Relaxed structures from a DFT study of the aqueous equilibrium [TeOF2(OH)3]⁻ ⇌ [TeO2F2(OH)2]²⁻ + H⁺

They can include metastable forms and fragments. Learned potentials proposed many of the starting structures.

A dissolved species (2 F, 3 H, 4 O and 1 Te atoms, charge -1, singlet), relaxed in B3LYP-D4 in a continuum of water:
10
pbc="F F F"
Te -0.079 0.217 0.286
F 0.435 0.21 2.197
F 0.705 2.046 0.274
O 1.781 -0.395 0.084
O -0.515 -1.707 0.429
O -0.136 0.249 -1.692
O -1.768 0.876 0.627
H 2.031 -0.335 -0.857
H -1.467 -1.79 0.624
H -0.988 0.629 -1.974

A dissolved species (2 F, 1 H, 3 O and 1 Te atoms, charge -1, singlet), relaxed in B3LYP-D4 in a continuum of water:
7
pbc="F F F"
Te -0.409 0.08 0.185
F 0.499 -1.48 1.049
F -0.944 1.639 -0.918
O 1.188 0.183 -0.925
O -0.373 1.063 1.722
O -1.765 -0.957 -0.46
H 1.803 -0.527 -0.654

A dissolved species (2 F, 3 H, 4 O and 1 Te atoms, charge -1, singlet), relaxed in B3LYP-D4 in a continuum of water:
10
pbc="F F F"
Te -0.085 0.348 0.403
F 1.387 0.041 1.708
F 1.104 1.785 -0.304
O 0.969 -0.842 -0.782
O -0.957 1.48 1.558
O -0.984 -1.284 1.038
O -1.347 0.686 -1.079
H 1.65 -0.316 -1.242
H -0.651 -2.068 0.565
H -1.087 0.169 -1.863

A dissolved species (2 F, 3 H, 4 O and 1 Te atoms, charge -1, singlet), relaxed in B3LYP-D4 in a continuum of water:
10
pbc="F F F"
Te 0.273 0.224 -0.366
F 1.625 -0.547 0.867
F -1.331 0.835 -1.336
O -1.086 -0.531 0.878
O 0.212 -1.493 -1.354
O 0.24 1.882 0.717
O 1.488 0.937 -1.546
H -0.62 -0.985 1.604
H -0.412 -2.1 -0.917
H -0.39 1.779 1.453

A dissolved species with 12 outer waters (2 F, 27 H, 16 O and 1 Te atoms, charge -1, singlet), relaxed in B3LYP-D4 in a continuum of water:
46
pbc="F F F"
Te 1.204 0.903 -0.409
F 2.822 0.738 0.72
F 2.035 2.555 -1.143
O 2.35 -0.026 -1.709
O 0.395 1.914 0.919
O 0.618 -0.833 0.276
O -0.276 1.12 -1.688
H 2.163 0.245 -2.658
H 0.5 -1.486 -0.479
H -0.282 0.415 -2.396
O -1.982 -1.195 1.117
H -1.038 -1.046 0.878
H -2.45 -0.564 0.524
O -1.949 3.223 0.6
H -1.056 2.795 0.666
H -2.491 2.52 0.19
O -1.801 -3.723 -0.038
H -1.991 -2.85 0.386
H -2.619 -3.966 -0.498
O -0.432 -0.844 -3.538
H -1.305 -0.966 -3.94
H -0.293 -1.607 -2.919
O 2.889 -2.775 -1.645
H 3.386 -2.966 -2.455
H 2.758 -1.8 -1.651
O 0.142 -2.64 -1.624
H -0.488 -3.218 -1.129
H 1.03 -3.055 -1.665
O 1.441 -0.672 3.86
H 1.262 -1.037 4.739
H 0.597 -0.221 3.591
O -0.769 0.673 3.014
H -0.335 1.127 2.245
H -1.372 0.037 2.585
O 3.398 1.282 3.978
H 3.477 1.533 4.909
H 2.696 0.587 3.966
O 1.882 0.406 -4.295
H 1.002 -0.033 -4.249
H 1.694 1.328 -4.528
O -2.821 0.817 -0.63
H -3.45 0.702 -1.359
H -1.934 0.898 -1.056
O -2.837 3.659 3.16
H -3.245 4.536 3.144
H -2.525 3.511 2.232

A dissolved species (2 F, 3 O and 1 Te atoms, charge -2, singlet), relaxed in B3LYP-D4 in a continuum of water:
6
pbc="F F F"
Te 0 0 0
F -0.029 -1.776 1
F 0.027 1.777 -1
O -0.87 -0.789 -1.423
O -0.971 0.783 1.36
O 1.844 0.006 0.063

A dissolved species (2 F, 2 H, 4 O and 1 Te atoms, charge -2, singlet), relaxed in B3LYP-D4 in a continuum of water:
9
pbc="F F F"
Te -0.178 -0.181 -0.184
F -0.842 -2.111 -0.185
F -1.205 0.025 -1.935
O 0.836 -0.539 1.519
O 1.293 -0.743 -1.176
O -1.733 0.298 0.722
O 0.36 1.758 -0.28
H 0.257 -0.316 2.268
H 1.211 1.81 -0.749

A dissolved species (2 F, 2 H, 4 O and 1 Te atoms, charge -2, singlet), relaxed in B3LYP-D4 in a continuum of water:
9
pbc="F F F"
Te -0.027 -0.232 -0.273
F -0.656 -2.174 -0.257
F -1.083 -0.054 -2.011
O 1.014 -0.56 1.42
O 1.439 -0.769 -1.279
O -1.582 0.221 0.652
O 0.559 1.687 -0.442
H 0.432 -0.361 2.174
H -0.096 2.242 0.016

A dissolved species with 12 outer waters (2 F, 26 H, 16 O and 1 Te atoms, charge -2, singlet), relaxed in B3LYP-D4 in a continuum of water:
45
pbc="F F F"
Te -1.264 0.361 -0.608
F -2.417 -1.304 -0.521
F -2.239 0.726 -2.322
O -0.372 -0.172 1.086
O -0.03 -0.637 -1.598
O -2.662 1.257 0.284
O -0.193 2.009 -0.865
H -0.937 0.092 1.853
H -0.645 2.778 -0.439
O 2.45 2.174 -1.584
H 1.485 2.174 -1.382
H 2.687 1.226 -1.469
O -2.306 0.714 2.902
H -2.058 1.529 3.364
H -2.591 1.008 1.998
O -1.888 3.832 0.401
H -1.608 4.029 1.307
H -2.319 2.938 0.453
O 0.326 -3.265 -0.958
H 0.13 -2.319 -1.181
H 1.285 -3.362 -1.152
O 2.312 0.149 1.668
H 1.342 0.1 1.502
H 2.544 1.098 1.55
O 2.99 2.804 1.06
H 2.89 2.672 0.085
H 3.93 2.999 1.194
O 0.936 0.538 -3.871
H 1.529 1.208 -3.495
H 0.532 0.118 -3.071
O -5.22 0.448 -0.011
H -4.264 0.705 0.068
H -5.21 -0.52 0.003
O 2.623 -0.565 -0.986
H 2.642 -0.39 -0.014
H 1.651 -0.585 -1.19
O 3.108 -3.211 -1.429
H 3.592 -3.579 -0.674
H 3.042 -2.238 -1.243
O 0.175 -3.404 1.755
H 0.588 -2.589 2.079
H 0.257 -3.346 0.766
O -2.581 -2.851 1.803
H -1.625 -3.076 1.868
H -2.617 -2.274 1.017
